Relaxed point defects in Ca3MgO4 (Cmmm)

Each is one defect in a periodic cell, named by the atoms that it adds and removes. Nearby atoms may have rearranged, and its site needn't be the most stable one. Unless it was free, the lattice is the bulk crystal's, which may come from another functional.

One interstitial Zn atom (Ca27Mg9O36Zn, charge +2), loosely relaxed in r2SCAN:
73
Lattice="0 9.3293 -3.3015 0 0 -9.9046 -9.9036 4.6647 0" pbc="T T T"
Ca -9.859 13.963 -13.182
Mg -3.305 9.557 -12.647
Ca -1.648 6.968 -11.558
O -8.381 9.293 -11.545
O -4.855 9.332 -11.472
O -1.753 9.332 -11.474
Ca -8.26 11.631 -11.549
O -3.303 2.182 -9.857
O -0.017 2.379 -9.903
Mg -6.598 4.643 -9.912
Ca -3.302 4.642 -9.901
O -6.589 6.897 -9.914
O -0.021 6.899 -9.911
O -3.302 7.041 -9.907
Mg -9.903 9.316 -9.917
Ca -6.631 9.31 -9.909
Mg -3.305 9.307 -9.9
O -6.626 11.739 -9.914
Ca -9.884 13.976 -9.914
O -8.141 4.636 -8.258
Ca -8.251 6.969 -8.278
Ca -4.965 6.977 -8.262
Ca -1.64 6.978 -8.259
O -8.365 9.303 -8.269
O -4.857 9.327 -8.337
O -1.746 9.329 -8.338
Ca -8.252 11.641 -8.272
Ca -5 11.676 -8.288
Ca -4.998 2.378 -8.222
Ca -1.606 2.376 -8.225
O -5.035 4.671 -8.239
O -1.566 4.671 -8.236
Mg -3.301 9.502 -7.142
Mg -6.668 4.624 -6.655
Mg -9.843 9.286 -6.67
O -3.302 2.267 -6.607
Ca -3.302 4.632 -6.597
O -6.635 6.877 -6.634
O -9.88 7.078 -6.615
Ca -6.648 9.301 -6.628
O -9.867 11.537 -6.634
O -6.597 11.711 -6.602
Ca -9.852 13.963 -6.622
O -3.304 7.252 -6.508
Ca -1.611 2.35 -4.985
O -8.15 4.646 -4.962
Ca -5.177 6.804 -4.95
Ca -1.426 6.8 -4.957
O -8.35 9.303 -4.953
O -1.573 9.277 -4.952
O -5.032 4.613 -4.945
O -1.581 4.613 -4.941
Ca -8.285 6.984 -4.949
Zn -3.298 8.515 -4.925
O -5.026 9.279 -4.942
Ca -8.211 11.629 -4.945
Ca -4.951 11.623 -4.948
O -3.303 7.187 -3.407
O -3.304 2.162 -3.345
O -0.008 2.381 -3.293
Ca -3.304 4.602 -3.308
O -6.636 6.877 -3.266
Ca -6.651 9.299 -3.27
O -9.879 11.539 -3.272
O -6.589 11.712 -3.294
Mg -6.628 4.595 -3.247
Mg -9.885 9.257 -3.232
O -5.025 4.634 -1.664
O -1.582 4.634 -1.666
Ca -4.961 6.966 -1.652
Ca -1.65 2.292 -1.648
O -8.135 4.625 -1.646
Ca -8.268 6.957 -1.633

One interstitial Zn atom (Ca27Mg9O36Zn), loosely relaxed in r2SCAN:
73
Lattice="0 9.3293 -3.3015 0 0 -9.9046 -9.9036 4.6647 0" pbc="T T T"
Mg -3.303 9.677 -12.585
Ca -1.659 6.963 -11.573
O -8.411 9.289 -11.509
O -4.863 9.354 -11.455
O -1.746 9.356 -11.453
Ca -8.267 11.633 -11.539
O -0.014 2.382 -9.882
Ca -9.782 4.62 -9.858
Mg -6.552 4.621 -9.943
Mg -0.003 4.621 -9.931
Ca -3.29 4.654 -9.909
O -6.592 6.92 -9.917
O -0.025 6.94 -9.916
O -3.302 7.083 -9.904
Ca -6.635 9.303 -9.915
Mg -3.303 9.311 -9.891
O -6.631 11.707 -9.908
O -3.302 2.321 -9.775
O -5.046 4.692 -8.253
Ca -8.249 6.97 -8.279
Ca -4.963 6.992 -8.254
O -8.414 9.307 -8.319
O -4.857 9.346 -8.344
O -1.748 9.35 -8.345
Ca -8.26 11.647 -8.286
Ca -5.012 2.416 -8.205
Ca -1.594 2.418 -8.205
O -8.113 4.639 -8.223
O -1.565 4.694 -8.233
Ca -1.641 6.996 -8.25
Mg -3.3 9.539 -7.149
O -6.635 6.872 -6.653
Ca -6.751 9.312 -6.678
O -3.303 2.273 -6.6
Ca -9.88 4.662 -6.612
Mg -6.661 4.684 -6.623
Ca -3.315 4.691 -6.587
Mg -0.003 4.679 -6.609
O -9.868 7.071 -6.609
O -3.305 7.121 -6.559
O -9.86 11.527 -6.648
O -6.608 11.734 -6.626
Ca -5.004 2.377 -4.986
Ca -1.599 2.377 -4.986
O -5.067 4.646 -4.962
O -1.58 4.647 -4.975
O -8.112 4.659 -5.026
Ca -1.507 6.922 -4.951
Ca -8.241 7.014 -4.957
O -5.493 9.228 -4.983
O -1.115 9.233 -4.995
O -8.496 9.32 -4.956
Ca -5.098 6.917 -4.946
Zn -3.311 8.856 -4.857
Ca -4.946 11.503 -4.943
Ca -8.224 11.635 -4.946
O -3.303 2.219 -3.395
Ca -9.744 4.639 -3.374
Ca -3.297 4.603 -3.307
Mg -0.023 4.613 -3.278
O -6.64 6.855 -3.253
O -3.304 6.93 -3.343
O -9.9 7.067 -3.319
O -9.876 11.519 -3.258
O -6.6 11.721 -3.272
Mg -6.559 4.612 -3.237
Ca -6.738 9.299 -3.249
Ca -4.951 6.964 -1.668
Ca -1.655 2.174 -1.646
O -8.002 4.625 -1.635
O -5.002 4.598 -1.643
O -1.564 4.6 -1.648
Ca -8.287 6.936 -1.636

One interstitial Zn atom (Ca27Mg9O36Zn, charge -2), relaxed in r2SCAN:
73
Lattice="0 9.3293 -3.3015 0 0 -9.9046 -9.9036 4.6647 0" pbc="T T T"
Ca -1.621 6.956 -11.558
O -8.366 9.296 -11.482
O -1.719 9.331 -11.495
Ca -8.257 11.636 -11.547
O -4.783 9.318 -11.341
Ca -9.821 4.625 -9.898
Mg -6.557 4.631 -9.905
Ca -3.235 4.667 -9.892
O -6.574 6.897 -9.907
O -9.864 7.043 -9.89
O -3.244 7.044 -9.905
Mg -9.853 9.272 -9.918
Ca -6.578 9.294 -9.903
Mg -3.285 9.314 -9.899
O -9.879 11.602 -9.907
O -6.591 11.708 -9.918
O -3.188 2.385 -9.796
O -4.782 9.318 -8.456
O -8.131 4.61 -8.254
O -5.025 4.618 -8.303
Ca -8.213 6.953 -8.261
Ca -1.615 6.973 -8.251
O -8.356 9.311 -8.324
O -1.715 9.339 -8.314
Ca -4.924 11.648 -8.271
Ca -8.243 11.657 -8.273
Ca -4.924 2.344 -8.246
Ca -1.553 2.369 -8.223
O -1.47 4.66 -8.24
Ca -4.905 6.954 -8.245
Mg -3.251 9.509 -7.028
Ca -6.603 9.356 -6.803
O -6.585 6.67 -6.731
O -3.251 6.834 -6.664
O -3.24 2.232 -6.608
Mg -6.623 4.625 -6.638
Ca -3.283 4.601 -6.614
Ca -9.842 4.677 -6.59
Mg -0.034 4.729 -6.571
O -9.824 7.041 -6.606
O -9.877 11.604 -6.641
O -6.593 11.747 -6.609
Ca -1.533 2.386 -4.977
O -8.114 4.643 -4.991
O -5.047 4.551 -4.966
O -1.625 4.677 -4.979
Ca -5.004 6.771 -4.961
Ca -8.081 7.148 -4.954
Ca -1.699 7.079 -4.966
O -1.319 9.33 -4.98
O -8.714 9.388 -4.96
O -6.242 8.616 -4.935
Zn -4.407 9.255 -4.943
Ca -8.264 11.592 -4.944
O -3.195 2.333 -3.403
Mg -6.606 4.608 -3.266
Ca -3.259 4.62 -3.304
Ca -9.78 4.679 -3.33
Mg -0.04 4.66 -3.335
O -3.259 6.88 -3.26
O -9.846 7.079 -3.313
O -9.899 11.577 -3.271
O -6.595 11.735 -3.278
O -6.594 6.642 -3.176
Ca -6.598 9.361 -3.076
Mg -3.272 9.499 -2.852
Ca -4.913 6.952 -1.659
Ca -1.634 2.241 -1.649
Ca -4.943 2.394 -1.633
O -8.067 4.597 -1.609
O -4.976 4.627 -1.593
O -1.495 4.624 -1.642
Ca -8.242 6.932 -1.643

One interstitial Zn atom (Ca27Mg9O36Zn, charge -4), loosely relaxed in r2SCAN:
73
Lattice="0 9.3293 -3.3015 0 0 -9.9046 -9.9036 4.6647 0" pbc="T T T"
Ca -9.892 13.838 -13.096
Ca -1.719 7.01 -11.625
O -8.376 9.281 -11.501
O -4.873 9.285 -11.526
Ca -8.295 11.603 -11.539
Ca -5.036 11.65 -11.536
O -1.821 9.344 -11.326
Mg -6.545 4.55 -9.966
Ca -3.305 4.689 -9.883
Mg -0.022 4.688 -9.869
O -6.648 6.878 -9.912
O -0.05 6.889 -9.895
O -3.365 7.073 -9.895
Ca -6.663 9.251 -9.921
Mg -3.31 9.306 -9.893
Ca -0.03 9.287 -9.901
O -6.663 11.65 -9.908
O -3.393 2.422 -9.741
O -0.019 2.683 -9.748
O -1.813 9.321 -8.451
O -5.162 4.622 -8.266
Ca -5.013 6.93 -8.255
Ca -8.291 6.959 -8.273
O -8.355 9.31 -8.273
O -4.872 9.293 -8.292
Ca -8.288 11.618 -8.264
Ca -5.043 11.657 -8.287
Ca -1.661 2.342 -8.248
O -8.155 4.613 -8.176
O -1.588 4.667 -8.215
Ca -1.721 6.985 -8.183
Mg -3.304 9.484 -6.961
O -3.448 6.722 -6.668
Ca -0.02 9.185 -6.726
O -9.883 11.394 -6.651
O -3.38 2.185 -6.602
Ca -3.374 4.536 -6.621
Mg -0.038 4.623 -6.616
Mg -6.665 4.684 -6.599
O -6.653 6.882 -6.627
O -9.902 7.038 -6.615
Ca -6.705 9.297 -6.623
O -6.621 11.677 -6.638
Ca -1.644 2.294 -4.959
O -1.62 4.523 -5.041
O -8.148 4.624 -5.011
O -5.164 4.627 -4.971
Ca -1.722 6.731 -4.963
Ca -8.264 6.979 -4.952
Ca -4.943 7.032 -4.955
O -8.423 9.306 -5.006
Ca -8.275 11.637 -4.967
Zn -2.045 9.234 -4.933
O -5.344 9.258 -4.945
Ca -4.881 11.475 -4.931
O -3.407 2.333 -3.461
O -9.901 7.335 -3.448
Mg -6.588 4.604 -3.291
Ca -3.347 4.579 -3.296
O -6.661 6.85 -3.282
Mg -9.889 9.315 -3.322
Ca -6.731 9.26 -3.279
O -9.865 11.368 -3.272
O -6.633 11.652 -3.27
O -3.443 6.774 -3.247
Mg -3.291 9.447 -2.914
O -7.792 4.526 -1.65
Ca -5.021 6.901 -1.658
O -0.279 0.861 -1.648
Ca -1.64 2.476 -1.631
O -4.966 4.565 -1.603
O -1.599 4.731 -1.622
Ca -8.423 6.834 -1.645

One interstitial Zn atom (Ca27Mg9O36Zn, charge -3, atomic moments summing to 0.5 μB), relaxed in r2SCAN:
73
Lattice="0 9.3293 -3.3015 0 0 -9.9046 -9.9036 4.6647 0" pbc="T T T"
Ca -1.615 6.951 -11.553
O -8.353 9.306 -11.489
O -1.729 9.328 -11.513
Ca -8.253 11.639 -11.55
O -4.791 9.319 -11.351
Ca -9.814 4.635 -9.89
Mg -6.554 4.647 -9.9
Ca -3.233 4.696 -9.883
O -6.576 6.901 -9.899
O -9.852 7.053 -9.884
O -3.237 7.067 -9.902
Mg -9.846 9.27 -9.912
Ca -6.575 9.293 -9.905
Mg -3.294 9.311 -9.905
O -9.874 11.605 -9.905
O -6.586 11.708 -9.92
O -3.171 2.416 -9.806
O -4.788 9.315 -8.465
Ca -4.924 2.326 -8.273
O -5.018 4.605 -8.305
O -8.343 9.321 -8.319
O -1.719 9.335 -8.3
Ca -4.93 11.623 -8.251
Ca -8.24 11.657 -8.271
Ca -1.553 2.36 -8.23
O -8.15 4.614 -8.242
O -1.445 4.65 -8.249
Ca -8.203 6.964 -8.25
Ca -4.903 6.959 -8.226
Ca -1.612 6.968 -8.25
Mg -3.275 9.507 -6.997
O -6.584 6.609 -6.751
O -3.222 6.74 -6.713
Ca -6.609 9.393 -6.729
O -3.238 2.206 -6.611
Mg -6.616 4.601 -6.644
Ca -3.285 4.562 -6.614
Ca -9.848 4.674 -6.593
Mg -0.042 4.745 -6.554
O -9.83 7.038 -6.605
O -9.884 11.616 -6.636
O -6.624 11.825 -6.616
Ca -1.535 2.375 -4.975
O -5.023 4.518 -4.967
O -8.133 4.638 -5.003
O -1.612 4.672 -4.98
Ca -4.969 6.75 -4.961
Ca -8.074 7.104 -4.957
Ca -1.765 7.129 -4.969
Zn -4.497 9.269 -4.96
O -8.692 9.41 -4.963
O -1.287 9.361 -4.972
O -6.293 8.441 -4.937
Ca -8.274 11.628 -4.942
O -3.174 2.335 -3.399
Mg -6.608 4.603 -3.261
Ca -3.25 4.614 -3.305
Ca -9.779 4.683 -3.328
Mg -0.038 4.676 -3.349
O -0.001 6.921 -3.274
O -9.84 7.089 -3.32
O -6.621 11.81 -3.27
O -6.602 6.596 -3.156
O -3.227 6.816 -3.203
Ca -6.602 9.399 -3.155
Mg -3.292 9.465 -2.904
Ca -4.917 6.97 -1.671
Ca -1.622 2.253 -1.648
Ca -4.925 2.46 -1.631
O -8.079 4.616 -1.597
O -1.471 4.622 -1.632
O -4.968 4.678 -1.572
Ca -8.233 6.946 -1.647

One interstitial Zn atom (Ca27Mg9O36Zn, charge -1, atomic moments summing to 0.5 μB), relaxed in r2SCAN:
73
Lattice="0 9.3293 -3.3015 0 0 -9.9046 -9.9036 4.6647 0" pbc="T T T"
Ca -1.623 6.957 -11.554
O -8.369 9.294 -11.481
O -1.702 9.33 -11.485
Ca -8.262 11.635 -11.546
O -4.785 9.323 -11.411
Ca -9.816 4.626 -9.9
Mg -6.564 4.639 -9.897
Ca -3.236 4.661 -9.891
O -6.578 6.907 -9.908
O -9.877 7.048 -9.889
O -3.254 7.052 -9.903
Mg -9.855 9.276 -9.916
Ca -6.58 9.291 -9.905
Mg -3.279 9.312 -9.898
O -9.885 11.596 -9.908
O -6.594 11.695 -9.919
O -3.219 2.329 -9.805
O -4.782 9.314 -8.385
O -8.118 4.607 -8.265
O -5.021 4.622 -8.299
Ca -8.222 6.952 -8.265
Ca -4.92 6.951 -8.252
Ca -1.616 6.976 -8.25
O -8.36 9.31 -8.327
O -1.697 9.34 -8.323
Ca -4.927 11.645 -8.278
Ca -8.248 11.658 -8.276
Ca -4.928 2.348 -8.233
Ca -1.557 2.373 -8.219
O -1.494 4.664 -8.235
Mg -3.184 9.496 -7.028
Ca -6.664 9.358 -6.787
O -6.594 6.676 -6.725
O -3.247 2.233 -6.606
Mg -6.63 4.62 -6.649
Ca -3.28 4.621 -6.613
Ca -9.836 4.678 -6.592
Mg -0.034 4.724 -6.563
O -3.283 6.919 -6.639
O -9.828 7.053 -6.602
O -9.878 11.594 -6.638
O -6.585 11.721 -6.603
Ca -1.54 2.389 -4.979
O -5.036 4.535 -4.961
O -8.104 4.642 -4.985
O -1.617 4.685 -4.974
Ca -5.029 6.724 -4.957
Ca -8.089 7.126 -4.955
Ca -1.685 7.081 -4.963
O -1.327 9.331 -4.985
O -8.66 9.38 -4.959
O -6.136 8.624 -4.943
Zn -4.339 9.231 -4.944
Ca -8.269 11.605 -4.943
O -3.223 2.301 -3.392
Mg -6.616 4.609 -3.266
Ca -3.252 4.63 -3.304
Ca -9.775 4.679 -3.331
Mg -0.039 4.659 -3.34
O -3.287 6.949 -3.277
O -9.851 7.083 -3.319
O -9.901 11.568 -3.273
O -6.581 11.703 -3.284
O -6.602 6.655 -3.183
Ca -6.66 9.356 -3.1
Mg -3.209 9.489 -2.849
Ca -1.633 2.245 -1.652
Ca -4.924 6.952 -1.653
Ca -4.952 2.425 -1.637
O -8.059 4.597 -1.609
O -4.971 4.635 -1.599
O -1.513 4.626 -1.648
Ca -8.252 6.933 -1.641

One interstitial Zn atom (Ca27Mg9O36Zn, charge +1, atomic moments summing to 0.7 μB), loosely relaxed in r2SCAN:
73
Lattice="0 9.3293 -3.3015 0 0 -9.9046 -9.9036 4.6647 0" pbc="T T T"
Mg -3.303 10.045 -12.109
Ca -1.676 7.013 -11.61
O -8.371 9.312 -11.594
Ca -8.291 11.641 -11.597
O -4.964 9.392 -11.389
O -1.643 9.391 -11.389
Mg -6.627 4.693 -9.981
Mg -0.004 4.698 -9.975
O -6.599 6.898 -9.956
O -0.013 6.895 -9.951
O -0.009 2.363 -9.946
Ca -3.306 4.716 -9.929
O -3.304 7.115 -9.927
Ca -6.661 9.315 -9.905
O -6.664 11.756 -9.903
O -3.302 2.428 -9.773
Mg -3.302 9.245 -9.647
O -8.178 4.638 -8.299
O -5.08 4.707 -8.27
O -1.533 4.706 -8.272
Ca -8.241 6.958 -8.302
Ca -4.978 6.976 -8.282
Ca -1.626 6.977 -8.278
O -8.377 9.299 -8.282
O -4.838 9.299 -8.261
O -1.768 9.3 -8.257
Ca -8.256 11.638 -8.275
Ca -4.967 11.622 -8.287
Ca -5.123 2.493 -8.211
Ca -1.482 2.492 -8.21
Mg -3.301 9.312 -6.773
O -3.303 2.152 -6.715
O -6.648 6.861 -6.651
Ca -6.646 9.299 -6.658
Ca -9.852 13.965 -6.651
Ca -3.302 4.633 -6.645
Ca -9.861 4.651 -6.592
Mg -6.662 4.658 -6.607
O -3.304 7.001 -6.642
O -9.847 7.089 -6.591
Mg -9.841 9.32 -6.607
O -9.858 11.529 -6.644
O -6.584 11.712 -6.614
O -4.912 9.22 -5.202
O -1.695 9.219 -5.206
Ca -1.561 6.84 -5.052
Ca -1.638 2.294 -4.983
O -5.057 4.581 -5.001
O -1.538 4.582 -5.006
O -8.126 4.65 -4.962
Ca -5.043 6.842 -5.049
Ca -8.251 6.993 -4.95
O -8.334 9.317 -4.954
Ca -8.235 11.645 -4.969
Ca -4.928 11.614 -4.949
Zn -3.303 8.763 -4.146
O -3.303 6.856 -3.467
O -3.303 2.2 -3.331
O -0.018 2.385 -3.312
Mg -6.586 4.603 -3.306
Ca -3.299 4.579 -3.334
O -6.585 6.924 -3.324
O -0.022 6.919 -3.335
Mg -9.901 9.273 -3.306
Ca -6.576 9.307 -3.319
Ca -0.033 9.304 -3.33
O -6.598 11.698 -3.334
O -8.146 4.646 -1.666
O -5.05 4.643 -1.681
O -1.559 4.647 -1.676
Ca -8.258 6.978 -1.684
Ca -4.938 7.011 -1.705
Ca -1.673 2.287 -1.649
